Relaxed structures: MgAu2Ga

Biaxial strain was applied to MgAu2Ga in the (001) plane. Positive strain is tensile. The atoms and the rest of the lattice relaxed, so that the only stress is the imposed one.

MgAu2Ga (Fm-3m), relaxed in mBEEF (VASP):
{"group": "Fm-3m", "cell": {"a": 6.392}, "sites": [["Au", "8c", 0.25, 0.25, 0.25], ["Ga", "4b", 0, 0, 0.5], ["Mg", "4a", 0, 0, 0]]}

MgAu2Ga (Fm-3m), +0.8% biaxial strain in the (001) plane, relaxed in r2SCAN (VASP):
{"group": "I4/mmm", "cell": {"a": 4.614, "c": 6.356}, "sites": [["Au", "4d", 0, 0.5, 0.25], ["Ga", "2b", 0, 0, 0.5], ["Mg", "2a", 0, 0, 0]]}

MgAu2Ga (Fm-3m), +0.8% biaxial strain in the (001) plane, relaxed in PBEsol (GPAW):
{"group": "I4/mmm", "cell": {"a": 4.602, "c": 6.347}, "sites": [["Au", "4d", 0, 0.5, 0.25], ["Ga", "2b", 0, 0, 0.5], ["Mg", "2a", 0, 0, 0]]}

MgAu2Ga (Fm-3m), +0.8% biaxial strain in the (001) plane, relaxed in mBEEF (VASP):
{"group": "I4/mmm", "cell": {"a": 4.556, "c": 6.303}, "sites": [["Au", "4d", 0, 0.5, 0.25], ["Ga", "2b", 0, 0, 0.5], ["Mg", "2a", 0, 0, 0]]}

MgAu2Ga (Fm-3m), +1.6% biaxial strain in the (001) plane, relaxed in r2SCAN (VASP):
{"group": "I4/mmm", "cell": {"a": 4.65, "c": 6.263}, "sites": [["Au", "4d", 0, 0.5, 0.25], ["Ga", "2b", 0, 0, 0.5], ["Mg", "2a", 0, 0, 0]]}

MgAu2Ga (Fm-3m), +1.6% biaxial strain in the (001) plane, relaxed in PBEsol (GPAW):
{"group": "I4/mmm", "cell": {"a": 4.639, "c": 6.258}, "sites": [["Au", "4d", 0, 0.5, 0.25], ["Ga", "2b", 0, 0, 0.5], ["Mg", "2a", 0, 0, 0]]}

MgAu2Ga (Fm-3m), +1.6% biaxial strain in the (001) plane, relaxed in mBEEF (VASP):
{"group": "I4/mmm", "cell": {"a": 4.592, "c": 6.189}, "sites": [["Au", "4d", 0, 0.5, 0.25], ["Ga", "2b", 0, 0, 0.5], ["Mg", "2a", 0, 0, 0]]}

MgAu2Ga (Fm-3m), +2.4% biaxial strain in the (001) plane, relaxed in r2SCAN (VASP):
{"group": "I4/mmm", "cell": {"a": 4.687, "c": 6.177}, "sites": [["Au", "4d", 0, 0.5, 0.25], ["Ga", "2b", 0, 0, 0.5], ["Mg", "2a", 0, 0, 0]]}

MgAu2Ga (Fm-3m), +2.4% biaxial strain in the (001) plane, relaxed in PBEsol (GPAW):
{"group": "I4/mmm", "cell": {"a": 4.675, "c": 6.172}, "sites": [["Au", "4d", 0, 0.5, 0.25], ["Ga", "2b", 0, 0, 0.5], ["Mg", "2a", 0, 0, 0]]}

MgAu2Ga (Fm-3m), +2.4% biaxial strain in the (001) plane, relaxed in mBEEF (VASP):
{"group": "I4/mmm", "cell": {"a": 4.628, "c": 6.076}, "sites": [["Au", "4d", 0, 0.5, 0.25], ["Ga", "2b", 0, 0, 0.5], ["Mg", "2a", 0, 0, 0]]}

MgAu2Ga (Fm-3m), +2.4% biaxial strain in the (001) plane, other dimensions held, relaxed in r2SCAN (VASP):
{"group": "I4/mmm", "cell": {"a": 4.687, "c": 6.473}, "sites": [["Au", "4d", 0, 0.5, 0.25], ["Ga", "2b", 0, 0, 0.5], ["Mg", "2a", 0, 0, 0]]}

MgAu2Ga (Fm-3m), +2.4% biaxial strain in the (001) plane, other dimensions held, relaxed in PBEsol (GPAW):
{"group": "I4/mmm", "cell": {"a": 4.675, "c": 6.457}, "sites": [["Au", "4d", 0, 0.5, 0.25], ["Ga", "2b", 0, 0, 0.5], ["Mg", "2a", 0, 0, 0]]}

MgAu2Ga (Fm-3m), +2.4% biaxial strain in the (001) plane, other dimensions held, relaxed in mBEEF (VASP):
{"group": "I4/mmm", "cell": {"a": 4.628, "c": 6.392}, "sites": [["Au", "4d", 0, 0.5, 0.25], ["Ga", "2b", 0, 0, 0.5], ["Mg", "2a", 0, 0, 0]]}
